Relaxed structures: R-3m CaCN2(01-12) on Fm-3m CaSe(100)

5 cells of CaCN2(01-12) on 6 of CaSe(100), with [4-3-11] along [01-3]; the film is strained by +4.4% and +2.1% in the plane and −2.9% along its normal. The learned potential PET-MAD placed the film on the substrate, for up to three pairs of terminations. DFT then relaxed up to 6 Å on each side of the interface, with the rest of the substrate held and the rest of the film rigid, and the same atoms of each slab alone.

The interface (35 C, 77 Ca, 70 N and 42 Se atoms), relaxed in r2SCAN+rVV10:
224
Lattice="4.1864 8.3727 0 -8.3727 8.3727 0 0 0 51.2" pbc="T T F"
Se -2.093 2.092 6.608
Se -6.279 6.279 6.608
Se -2.093 6.279 6.608
Se 2.094 6.279 6.608
Se -6.279 10.465 6.608
Se -2.093 10.465 6.608
Ca 0.001 -0.001 6.72
Ca -4.186 4.185 6.72
Ca 0.001 4.185 6.72
Ca -4.186 8.372 6.72
Ca 0.001 8.372 6.72
Ca -4.186 12.558 6.72
Ca -2.093 2.093 9.574
Se -0.002 4.186 9.615
Ca -6.279 6.279 9.574
Ca -2.093 6.279 9.574
Ca 2.094 6.279 9.574
Se -4.188 8.372 9.615
Se -0.002 8.372 9.615
Se 4.185 8.372 9.615
Ca -6.279 10.466 9.574
Ca -2.093 10.466 9.574
Se -4.188 12.559 9.615
Se -0.002 12.559 9.615
Ca 0 0 12.553
Se -2.093 2.093 12.553
Ca -4.186 4.186 12.553
Ca 0 4.186 12.553
Se -6.28 6.28 12.553
Se -2.093 6.279 12.553
Se 2.093 6.28 12.553
Ca -4.186 8.373 12.553
Ca 0 8.373 12.553
Se -6.279 10.466 12.553
Se -2.093 10.466 12.553
Ca -4.186 12.559 12.553
Se 0 0 15.513
Ca -2.093 2.093 15.513
Se -4.186 4.186 15.513
Se 0 4.186 15.513
Ca -6.279 6.279 15.513
Ca -2.093 6.279 15.513
Ca 2.093 6.28 15.513
Se -4.186 8.373 15.513
Se 0 8.373 15.513
Ca -6.279 10.466 15.513
Ca -2.093 10.466 15.513
Se -4.186 12.559 15.513
Ca 0 0 18.473
Se -2.093 2.093 18.473
Ca -4.186 4.186 18.473
Ca 0 4.186 18.473
Se -6.28 6.28 18.473
Se -2.093 6.279 18.473
Se 2.093 6.28 18.473
Ca -4.186 8.373 18.473
Ca 0 8.373 18.473
Se -6.279 10.466 18.473
Se -2.093 10.466 18.473
Ca -4.186 12.559 18.473
Se -4.138 4.163 21.428
Ca -6.225 6.247 21.438
Ca -2.08 6.264 21.421
Ca 2.029 6.301 21.44
Se -8.341 8.347 21.389
Se -0.034 8.413 21.412
Ca -6.248 10.465 21.449
Ca -2.126 10.513 21.422
Se -4.225 12.611 21.394
Ca -2.058 2.076 21.457
Se 0.014 4.159 21.473
Se -4.172 8.362 21.452
Ca -4.145 16.615 24.207
Ca -0.231 8.509 24.31
Se -2.169 10.673 24.313
Ca -4.268 12.746 24.292
Ca -4.026 4.106 24.392
Se -2.045 6.223 24.357
Se 1.946 6.416 24.395
Se -2.048 14.565 24.406
Ca 0.106 4.128 24.524
Ca -4.162 8.315 24.477
Se 2.216 10.322 24.483
Se -6.194 10.428 24.451
N -4.446 7.659 26.848
N -1.269 8.682 26.938
N -4.292 13.442 26.948
N -3.703 4.133 27.043
N 0.735 3.619 27.06
Ca -1.925 12.862 27.212
Ca -2.458 6.463 27.256
C -5.351 8.334 27.303
C -1.963 9.629 27.305
C -4.675 14.57 27.266
C 0.321 4.721 27.409
Ca -5.252 11.236 27.362
C 1.062 11.453 27.392
Ca -0.19 1.442 27.509
Ca 0.949 8.038 27.507
N 3.324 7.328 27.597
N -0.11 5.827 27.729
N -2.67 10.572 27.678
N -6.253 9.056 27.753
N 1.622 10.451 27.799
N -1.727 13.004 29.637
N -2.631 6.275 29.723
N -5.118 11.326 29.789
N -0.092 1.285 29.916
N 0.821 7.993 29.896
Ca -3.509 3.947 30.037
C -3.143 7.329 30.109
Ca 3.218 7.333 30.136
Ca -6.057 9.019 30.145
Ca -2.711 10.687 30.102
C -5.636 12.388 30.138
C -2.247 14.036 30.07
C -0.603 2.36 30.224
Ca -0.2 5.733 30.156
C 0.254 9.041 30.207
N -1.114 3.442 30.511
N 2.219 5.079 30.48
N -3.647 8.387 30.488
N -0.316 10.085 30.515
N -2.771 15.065 30.493
N -3.618 4.141 32.54
N -0.269 5.815 32.54
N 3.08 7.49 32.54
N -6.13 9.165 32.54
N -2.78 10.839 32.54
Ca -1.175 3.523 32.951
C -4.104 5.199 32.951
Ca 2.174 5.198 32.951
C -0.755 6.874 32.951
Ca -3.687 8.547 32.951
C 2.594 8.548 32.951
C -6.616 10.223 32.951
Ca -0.338 10.222 32.951
C -3.267 11.898 32.951
Ca -2.85 15.245 32.951
N 1.27 2.908 33.362
N -4.591 6.257 33.362
N -1.242 7.932 33.362
N 2.107 9.606 33.362
N -3.754 12.956 33.362
N -1.36 3.811 35.375
N 1.989 5.485 35.375
N -3.871 8.834 35.375
N -0.522 10.509 35.375
N -3.034 15.533 35.375
Ca 1.083 3.193 35.786
C -1.846 4.869 35.786
Ca -4.778 6.542 35.786
C 1.503 6.544 35.786
C -7.707 8.218 35.786
Ca -1.429 8.217 35.786
C -4.358 9.893 35.786
Ca 1.92 9.892 35.786
C -1.009 11.568 35.786
Ca -3.941 13.241 35.786
N 0.179 0.904 36.197
N -2.333 5.927 36.197
N 1.016 7.602 36.197
N -4.845 10.951 36.197
N -1.496 12.625 36.197
N 0.899 3.481 38.21
N -4.962 6.83 38.21
N -1.613 8.504 38.21
N 1.736 10.179 38.21
N -4.125 13.528 38.21
Ca -0.008 1.189 38.621
C 0.412 4.539 38.621
Ca -2.52 6.212 38.621
C -5.449 7.888 38.621
Ca 0.829 7.887 38.621
C -2.1 9.563 38.621
Ca -5.032 11.236 38.621
C 1.249 11.237 38.621
Ca -1.683 12.911 38.621
C -4.611 14.587 38.621
N -3.424 3.923 39.032
N -0.075 5.597 39.032
N 3.274 7.272 39.032
N -5.936 8.946 39.032
N -2.587 10.621 39.032
N -0.059 1.352 41.091
N -2.571 6.375 41.091
N 0.778 8.05 41.091
N -5.083 11.399 41.091
N -1.734 13.074 41.091
C -0.588 2.406 41.436
C -3.1 7.43 41.436
C 0.249 9.104 41.436
C -5.612 12.453 41.436
C -2.263 14.128 41.436
Ca -3.52 4.085 41.495
Ca -0.171 5.76 41.495
Ca 3.178 7.434 41.495
Ca -6.032 9.109 41.495
Ca -2.683 10.784 41.495
N -1.116 3.462 41.779
N 2.233 5.136 41.779
N -3.628 8.485 41.779
N -0.279 10.16 41.779
N -2.79 15.183 41.779
N -3.53 4.108 44.018
N -0.181 5.782 44.018
N 3.168 7.457 44.018
N -6.042 9.131 44.018
N -2.692 10.806 44.018
Ca -1.117 3.466 44.186
Ca 2.232 5.14 44.186
Ca -3.628 8.489 44.186
Ca -0.279 10.164 44.186
Ca -2.791 15.187 44.186
C -4.075 5.197 44.267
C -0.726 6.871 44.267
C 2.623 8.546 44.267
C -6.587 10.22 44.267
C -3.237 11.895 44.267
N 1.246 2.922 44.476
N -4.615 6.271 44.476
N -1.266 7.945 44.476
N 2.083 9.62 44.476
N -3.778 12.969 44.476

The strained slab of R-3m CaCN2(01-12) alone (35 C, 35 Ca and 70 N atoms), relaxed in r2SCAN+rVV10:
140
Lattice="4.1864 8.3727 0 -8.3727 8.3727 0 0 0 30.72" pbc="T T F"
N 0.922 3.507 6.742
N -4.939 6.857 6.742
N -1.59 8.531 6.742
N 1.759 10.206 6.742
N -4.102 13.555 6.742
C 0.382 4.588 6.934
C -5.479 7.937 6.934
C -2.13 9.611 6.934
C 1.219 11.286 6.934
C -4.642 14.635 6.934
Ca -0.066 1.297 6.997
Ca -2.577 6.321 6.997
Ca 0.772 7.995 6.997
Ca -5.089 11.345 6.997
Ca -1.74 13.019 6.997
N -3.514 4.007 7.157
N -0.165 5.682 7.157
N 3.185 7.356 7.157
N -6.026 9.031 7.157
N -2.676 10.706 7.157
N -0.058 1.284 9.398
N -2.57 6.307 9.398
N 0.779 7.982 9.398
N -5.082 11.331 9.398
N -1.732 13.005 9.398
C -0.586 2.344 9.733
Ca -3.512 4.01 9.671
Ca -0.163 5.684 9.671
C -3.098 7.368 9.733
Ca 3.187 7.359 9.671
Ca -6.024 9.033 9.671
C 0.251 9.043 9.733
Ca -2.674 10.708 9.671
C -5.61 12.392 9.733
C -2.26 14.066 9.733
N -1.114 3.406 10.06
N 2.235 5.081 10.06
N -3.626 8.43 10.06
N -0.277 10.104 10.06
N -2.789 15.128 10.06
N -3.611 4.178 12.112
N -0.262 5.853 12.112
N 3.087 7.527 12.112
N -6.123 9.202 12.112
N -2.774 10.877 12.112
Ca -1.169 3.561 12.523
C -4.098 5.237 12.522
Ca 2.18 5.236 12.523
C -0.749 6.911 12.522
Ca -3.681 8.585 12.523
C 2.601 8.586 12.522
C -6.609 10.261 12.522
Ca -0.332 10.259 12.523
C -3.26 11.935 12.522
Ca -2.843 15.283 12.523
N 1.276 2.946 12.933
N -4.585 6.295 12.933
N -1.236 7.969 12.933
N 2.113 9.644 12.933
N -3.748 12.993 12.933
N -1.353 3.848 14.947
N 1.996 5.523 14.947
N -3.865 8.872 14.947
N -0.516 10.546 14.947
N -3.027 15.57 14.947
Ca 1.089 3.231 15.358
C -1.839 4.907 15.357
Ca -4.772 6.58 15.358
C 1.51 6.581 15.357
C -7.7 8.256 15.357
Ca -1.423 8.255 15.358
C -4.351 9.93 15.357
Ca 1.926 9.929 15.358
C -1.002 11.605 15.357
Ca -3.934 13.278 15.358
N 0.185 0.941 15.768
N -2.327 5.965 15.768
N 1.022 7.639 15.768
N -4.838 10.988 15.768
N -1.489 12.663 15.768
N 0.905 3.518 17.782
N -4.956 6.867 17.782
N -1.607 8.542 17.782
N 1.742 10.216 17.782
N -4.118 13.565 17.782
Ca -0.002 1.226 18.193
C 0.419 4.577 18.192
Ca -2.513 6.25 18.193
C -5.442 7.926 18.192
Ca 0.836 7.924 18.193
C -2.093 9.6 18.192
Ca -5.025 11.274 18.193
C 1.256 11.275 18.192
Ca -1.676 12.948 18.193
C -4.605 14.624 18.192
N -3.417 3.96 18.603
N -0.068 5.635 18.603
N 3.281 7.309 18.603
N -5.929 8.984 18.603
N -2.58 10.658 18.603
N -0.053 1.389 20.662
N -2.565 6.413 20.662
N 0.784 8.087 20.662
N -5.077 11.437 20.662
N -1.728 13.111 20.662
C -0.582 2.444 21.007
C -3.093 7.467 21.007
C 0.256 9.142 21.007
C -5.605 12.491 21.007
C -2.256 14.166 21.007
Ca -3.513 4.123 21.067
Ca -0.164 5.797 21.067
Ca 3.185 7.472 21.067
Ca -6.025 9.146 21.067
Ca -2.676 10.821 21.067
N -1.109 3.499 21.35
N 2.24 5.174 21.35
N -3.621 8.523 21.35
N -0.272 10.197 21.35
N -2.784 15.221 21.35
N -3.523 4.145 23.589
N -0.174 5.82 23.589
N 3.175 7.494 23.589
N -6.035 9.169 23.589
N -2.686 10.843 23.589
Ca -1.11 3.503 23.758
C -4.068 5.234 23.838
Ca 2.239 5.178 23.758
C -0.719 6.909 23.838
Ca -3.622 8.527 23.758
C 2.63 8.583 23.838
Ca -0.273 10.201 23.758
C -6.58 10.258 23.838
C -3.231 11.933 23.838
Ca -2.785 15.225 23.758
N 1.253 2.959 24.048
N -4.608 6.308 24.048
N -1.259 7.983 24.048
N 2.09 9.657 24.048
N -3.771 13.007 24.048
